Relaxed surfaces of Na2O (Pnma)

Miller indices refer to the conventional cell with roughly a = 6.0 Å, b = 3.6 Å, c = 7.0 Å. A slab's termination, or an adsorbate's site, needn't be the most stable one. Unless it was free, the lattice is the bulk crystal's, which may come from another functional.

A (001) slab (16 Na and 8 O atoms), relaxed in r2SCAN:
24
Lattice="3.6733 0 0 0 6.0182 0 0 0 27.6089" pbc="T T F"
Na 0.918 2.621 7.35
Na 2.755 5.318 7.893
O 2.755 1.523 7.998
O 0.918 4.504 9.099
Na 0.918 0.827 9.189
Na 2.755 3.087 9.588
Na 2.755 0.055 10.98
O 0.918 1.522 11.407
Na 0.918 3.886 11.427
Na 2.755 2.189 12.636
O 2.755 4.523 12.733
Na 0.918 0.059 13.219
Na 0.918 3.068 14.39
O 2.755 1.514 14.876
Na 2.755 5.198 14.973
Na 0.918 0.876 16.181
O 0.918 4.532 16.202
Na 2.755 3.064 16.629
Na 2.755 0.077 18.021
Na 0.918 3.836 18.42
O 0.918 1.495 18.51
O 2.755 4.532 19.611
Na 2.755 2.309 19.716
Na 0.918 5.63 20.258

A (011) slab (32 Na and 16 O atoms), relaxed in r2SCAN:
48
Lattice="6.0182 0 0 0 7.9055 0 0 0 27.2677" pbc="T T F"
Na 5.492 1.082 7.716
Na 3.535 5.034 7.716
Na 2.026 2.819 8.229
Na 0.984 6.772 8.229
O 4.326 2.885 8.489
O 4.701 6.838 8.489
Na 3.558 0.786 9.224
O 1.316 0.89 9.18
Na 5.469 4.739 9.224
O 1.694 4.842 9.18
Na 5.882 2.26 10.232
Na 3.146 6.213 10.232
Na 3.173 3.406 10.623
Na 5.854 7.358 10.623
Na 2.061 0.99 11.432
Na 0.948 4.943 11.432
O 4.398 1.087 11.582
O 4.63 5.039 11.582
O 1.474 2.949 12.458
O 1.535 6.902 12.458
Na 5.157 3.059 12.604
Na 3.871 7.012 12.604
Na 0.066 0.576 13.427
Na 2.943 4.529 13.427
Na 3.075 1.67 13.841
Na 5.952 5.623 13.841
Na 0.862 3.139 14.664
Na 2.147 7.092 14.664
O 4.544 3.249 14.81
O 4.483 7.202 14.81
O 1.388 1.159 15.686
O 1.621 5.112 15.686
Na 5.07 1.256 15.836
Na 3.957 5.208 15.836
Na 2.845 2.793 16.645
Na 0.164 6.746 16.645
Na 0.137 3.939 17.036
Na 2.873 7.892 17.036
Na 0.549 1.46 18.043
Na 2.46 5.412 18.043
O 4.325 1.356 18.088
O 4.703 5.309 18.088
O 1.692 3.314 18.779
O 1.317 7.267 18.779
Na 3.993 3.38 19.039
Na 5.035 7.333 19.039
Na 2.483 1.164 19.552
Na 0.526 5.117 19.552

A (100) slab (16 Na and 8 O atoms), relaxed in r2SCAN:
24
Lattice="3.6733 0 0 0 7.0003 0 0 0 26.6987" pbc="T T F"
Na 0.918 5.713 7.78
Na 0.918 2.811 8.045
O 2.755 4.386 8.628
O 0.918 0.777 8.996
Na 2.755 6.637 9.487
Na 2.755 2.385 10.101
Na 0.918 4.721 10.464
Na 0.918 0.622 11.283
O 0.918 2.841 11.842
O 2.755 6.266 11.848
Na 2.755 4.038 12.484
Na 2.755 1.16 13.289
Na 0.918 5.841 13.41
Na 0.918 2.963 14.214
O 0.918 0.734 14.85
O 2.755 4.16 14.857
Na 2.755 6.379 15.415
Na 2.755 2.279 16.235
Na 0.918 4.615 16.598
Na 0.918 0.363 17.212
O 2.755 6.224 17.703
O 0.918 2.614 18.071
Na 2.755 4.189 18.653
Na 2.755 1.287 18.918

A (010) slab (24 Na and 12 O atoms), relaxed in r2SCAN:
36
Lattice="6.0182 0 0 0 7.0003 0 0 0 24.0032" pbc="T T F"
Na 2.543 0.948 6.896
Na 5.552 2.552 6.896
O 4.619 0.689 7.569
O 1.61 2.811 7.569
Na 2.837 4.671 7.733
Na 5.846 5.83 7.733
Na 0.363 1.188 9.104
Na 3.372 2.312 9.104
O 4.609 4.299 9.159
O 1.599 6.201 9.159
Na 0.848 3.97 9.317
Na 3.858 6.53 9.317
Na 2.155 0.583 11.066
Na 5.164 2.917 11.066
Na 2.925 4.623 11.088
Na 5.934 5.878 11.088
O 4.488 0.74 11.151
O 1.479 2.76 11.151
Na 0.085 1.123 12.915
Na 3.094 2.378 12.915
Na 0.855 4.083 12.937
O 4.539 4.24 12.852
O 1.53 6.26 12.852
Na 3.864 6.417 12.937
Na 2.161 0.47 14.687
Na 5.17 3.03 14.687
O 4.419 0.799 14.845
O 1.41 2.701 14.845
Na 2.646 4.688 14.899
Na 5.655 5.812 14.899
Na 0.172 1.171 16.27
Na 3.182 2.33 16.27
O 4.408 4.189 16.435
O 1.399 6.311 16.435
Na 0.466 4.448 17.107
Na 3.475 6.052 17.107
